Relaxed structures: Fm-3m ScS(100) on P63/mmc BN(0001)

6 cells of ScS(100) on 15 of BN(0001), with [01-1] along [11-20]; the film is strained by +2.0% and −1.9% in the plane and +0.2% along its normal. The learned potential PET-MAD placed the film on the substrate, for up to three pairs of terminations. DFT then relaxed up to 6 Å on each side of the interface, with the rest of the substrate held and the rest of the film rigid, and the same atoms of each slab alone.

The interface (90 B, 90 N, 30 S and 30 Sc atoms), relaxed in r2SCAN+rVV10:
240
Lattice="-7.5069 0 0 3.7534 -10.8352 0 0 0 44.8" pbc="T T F"
N -2.486 -10.113 7.04
N 0.016 -10.113 7.04
N 2.519 -10.113 7.04
B -3.737 -9.39 7.04
B -1.235 -9.39 7.04
B 1.268 -9.39 7.04
N -3.737 -7.946 7.04
N -1.235 -7.946 7.04
N 1.268 -7.946 7.04
B -4.988 -7.223 7.04
B -2.486 -7.223 7.04
B 0.017 -7.223 7.04
N -4.988 -5.779 7.04
N -2.486 -5.779 7.04
N 0.016 -5.779 7.04
B -3.737 -5.056 7.04
B -1.235 -5.056 7.04
B 1.268 -5.056 7.04
N -6.239 -3.611 7.04
N -3.737 -3.611 7.04
N -1.235 -3.611 7.04
B -4.988 -2.889 7.04
B -2.486 -2.889 7.04
B 0.017 -2.889 7.04
N -4.988 -1.444 7.04
N -2.486 -1.444 7.04
N 0.016 -1.444 7.04
B -6.239 -0.722 7.04
B -3.737 -0.722 7.04
B -1.234 -0.722 7.04
B -2.512 -10.122 10.363
B -0.01 -10.122 10.363
B 2.493 -10.122 10.363
N -3.763 -9.4 10.363
N -1.261 -9.4 10.363
N 1.241 -9.4 10.363
B -3.763 -7.955 10.363
B -1.261 -7.955 10.363
B 1.242 -7.955 10.363
N -2.512 -7.233 10.363
N -0.01 -7.233 10.363
N 2.493 -7.233 10.363
B -5.014 -5.788 10.363
B -2.512 -5.788 10.363
B -0.01 -5.788 10.363
N -3.763 -5.066 10.363
N -1.261 -5.066 10.363
N 1.241 -5.066 10.363
B -3.763 -3.621 10.363
B -1.261 -3.621 10.363
B 1.242 -3.621 10.363
N -5.014 -2.898 10.363
N -2.512 -2.898 10.363
N -0.01 -2.898 10.363
B -5.014 -1.454 10.363
B -2.512 -1.454 10.363
B -0.01 -1.454 10.363
N -6.266 -0.732 10.363
N -3.763 -0.732 10.363
N -1.261 -0.732 10.363
N -2.502 -10.113 13.732
N 0 -10.113 13.732
N 2.502 -10.113 13.732
B -3.753 -9.39 13.732
B -1.251 -9.39 13.732
B 1.251 -9.39 13.732
N -3.753 -7.946 13.732
N -1.251 -7.946 13.732
N 1.251 -7.946 13.732
B -2.502 -7.223 13.732
B 0 -7.223 13.732
B 2.502 -7.223 13.732
N -5.005 -5.779 13.732
N -2.502 -5.779 13.732
N 0 -5.779 13.732
B -3.753 -5.056 13.732
B -1.251 -5.056 13.732
B 1.251 -5.056 13.732
N -3.753 -3.612 13.732
N -1.251 -3.612 13.732
N 1.251 -3.612 13.732
B -5.005 -2.889 13.732
B -2.502 -2.889 13.732
B 0 -2.889 13.732
N -5.005 -1.445 13.732
N -2.502 -1.445 13.732
N 0 -1.445 13.732
B -6.256 -0.722 13.732
B -3.753 -0.722 13.732
B -1.251 -0.722 13.732
B -2.502 -10.113 16.967
B 0 -10.113 16.967
B 2.502 -10.113 16.967
N -3.753 -9.39 16.967
N -1.251 -9.39 16.967
N 1.251 -9.39 16.967
B -3.753 -7.946 16.967
B -1.251 -7.946 16.967
B 1.251 -7.946 16.967
N -2.502 -7.223 16.967
N 0 -7.223 16.967
N 2.502 -7.223 16.967
B -5.005 -5.779 16.967
B -2.502 -5.779 16.967
B 0 -5.779 16.967
N -3.753 -5.056 16.967
N -1.251 -5.056 16.967
N 1.251 -5.056 16.967
B -3.753 -3.612 16.967
B -1.251 -3.612 16.967
B 1.251 -3.612 16.967
N -5.005 -2.889 16.967
N -2.502 -2.889 16.967
N 0 -2.889 16.967
B -5.005 -1.445 16.967
B -2.502 -1.445 16.967
B 0 -1.445 16.967
N -6.256 -0.722 16.967
N -3.753 -0.722 16.967
N -1.251 -0.722 16.967
N -2.499 -10.111 20.288
N 0.003 -10.111 20.29
N 2.506 -10.113 20.29
B -3.75 -9.389 20.287
B -1.248 -9.389 20.288
B 1.255 -9.39 20.29
N -3.75 -7.945 20.287
N -1.247 -7.944 20.287
N 1.254 -7.945 20.289
B -5.002 -7.223 20.288
B -2.499 -7.222 20.287
B 0.004 -7.222 20.288
N -5 -5.778 20.291
N -2.498 -5.778 20.289
N 0.005 -5.777 20.291
B -3.749 -5.055 20.291
B -1.247 -5.056 20.291
B 1.256 -5.054 20.292
N -6.249 -3.61 20.293
N -3.748 -3.611 20.294
N -1.245 -3.611 20.294
B -4.998 -2.887 20.291
B -2.496 -2.889 20.293
B 0.006 -2.889 20.291
N -4.999 -1.442 20.29
N -2.497 -1.444 20.29
N 0.005 -1.444 20.29
B -6.251 -0.721 20.29
B -3.747 -0.721 20.29
B -1.246 -0.722 20.291
B -2.498 -10.121 23.635
B 0.006 -10.117 23.603
B 2.504 -10.119 23.607
N -1.246 -9.396 23.648
N 1.255 -9.394 23.591
B 1.255 -7.951 23.622
B -3.748 -7.95 23.631
B -1.248 -7.949 23.631
N -5 -7.227 23.617
N -2.499 -7.229 23.6
N 0.004 -7.225 23.625
B -5.003 -5.782 23.585
B -2.497 -5.785 23.592
B 0.006 -5.78 23.585
N -3.749 -5.063 23.591
N -1.247 -5.061 23.585
N 1.255 -5.058 23.562
B -6.251 -3.618 23.626
B -3.747 -3.618 23.607
B -1.25 -3.617 23.608
N -4.999 -2.894 23.645
N -2.499 -2.893 23.594
B -5.001 -1.446 23.613
B -2.498 -1.448 23.595
B 0.006 -1.446 23.613
N -6.251 -0.726 23.59
N -3.75 -0.726 23.593
N -1.246 -0.726 23.588
N -3.751 -9.397 23.659
N 0.003 -2.893 23.652
S -2.407 -8.138 27.035
S 1.346 -8.146 27.034
S -2.409 -4.527 27.03
S 1.345 -4.536 27.027
S -6.161 -0.917 27.028
S -2.408 -0.92 27.03
Sc -0.537 -9.945 27.344
Sc 3.23 -9.945 27.339
Sc -4.285 -6.338 27.347
Sc -0.531 -6.341 27.349
Sc -4.293 -2.726 27.346
Sc -0.524 -2.726 27.343
Sc -2.408 -8.141 29.706
Sc 1.346 -8.141 29.707
Sc -2.408 -4.53 29.706
Sc 1.345 -4.53 29.703
Sc -6.161 -0.92 29.702
Sc -2.407 -0.919 29.705
S -0.531 -9.948 29.806
S 3.222 -9.949 29.803
S -4.285 -6.336 29.807
S -0.531 -6.336 29.808
S -4.284 -2.724 29.807
S -0.531 -2.725 29.806
Sc -0.531 -9.948 32.357
Sc 3.223 -9.948 32.357
S -2.408 -8.142 32.357
S 1.346 -8.142 32.357
Sc -4.284 -6.336 32.357
Sc -0.531 -6.336 32.357
S -2.408 -4.53 32.357
S 1.346 -4.53 32.357
Sc -4.284 -2.724 32.357
Sc -0.531 -2.724 32.357
S -6.161 -0.918 32.357
S -2.407 -0.918 32.357
S -0.531 -9.952 34.9
S 3.222 -9.952 34.9
S -4.285 -6.34 34.9
S -0.532 -6.34 34.9
S -4.285 -2.728 34.9
S -0.532 -2.728 34.9
Sc -2.406 -8.146 34.982
Sc 1.347 -8.146 34.982
Sc -2.406 -4.534 34.982
Sc 1.347 -4.534 34.982
Sc -6.159 -0.922 34.982
Sc -2.406 -0.922 34.982
Sc -0.53 -9.953 37.362
Sc 3.223 -9.953 37.362
Sc -4.284 -6.341 37.362
Sc -0.53 -6.341 37.362
Sc -4.284 -2.73 37.362
Sc -0.53 -2.73 37.362
S -2.407 -8.147 37.665
S 1.346 -8.147 37.665
S -2.407 -4.535 37.665
S 1.346 -4.535 37.665
S -6.16 -0.923 37.665
S -2.407 -0.923 37.665

The strained slab of Fm-3m ScS(100) alone (30 S and 30 Sc atoms), relaxed in r2SCAN+rVV10:
60
Lattice="-7.5069 0 0 3.7534 -10.8352 0 0 0 24" pbc="T T F"
S -2.413 -8.139 6.664
S 1.341 -8.139 6.664
S -2.413 -4.528 6.664
S 1.341 -4.528 6.664
S -6.166 -0.916 6.664
S -2.413 -0.916 6.664
Sc -0.536 -9.945 7.002
Sc 3.217 -9.945 7.002
Sc -4.29 -6.334 7.002
Sc -0.536 -6.334 7.002
Sc -4.29 -2.722 7.002
Sc -0.536 -2.722 7.002
Sc -2.412 -8.139 9.349
Sc 1.341 -8.139 9.349
Sc -2.412 -4.527 9.349
Sc 1.341 -4.527 9.349
Sc -6.166 -0.915 9.349
Sc -2.412 -0.915 9.349
S -0.536 -9.945 9.456
S 3.218 -9.945 9.456
S -4.289 -6.333 9.456
S -0.536 -6.333 9.456
S -4.289 -2.721 9.456
S -0.536 -2.721 9.456
Sc -0.536 -9.942 12.003
Sc 3.218 -9.942 12.003
S -2.412 -8.136 12.003
S 1.341 -8.136 12.003
Sc -4.289 -6.33 12.003
Sc -0.536 -6.33 12.003
S -2.412 -4.524 12.003
S 1.341 -4.524 12.003
Sc -4.289 -2.719 12.003
Sc -0.536 -2.719 12.003
S -6.166 -0.913 12.003
S -2.412 -0.913 12.003
S -0.536 -9.946 14.546
S 3.217 -9.946 14.546
S -4.29 -6.335 14.546
S -0.536 -6.335 14.546
S -4.29 -2.723 14.546
S -0.536 -2.723 14.546
Sc -2.411 -8.14 14.628
Sc 1.343 -8.14 14.628
Sc -2.411 -4.528 14.628
Sc 1.343 -4.528 14.628
Sc -6.164 -0.916 14.628
Sc -2.411 -0.916 14.628
Sc -0.535 -9.948 17.008
Sc 3.218 -9.948 17.008
Sc -4.288 -6.336 17.008
Sc -0.535 -6.336 17.008
Sc -4.288 -2.724 17.008
Sc -0.535 -2.724 17.008
S -2.412 -8.141 17.31
S 1.342 -8.141 17.31
S -2.412 -4.529 17.31
S 1.342 -4.529 17.31
S -6.165 -0.918 17.31
S -2.412 -0.918 17.31
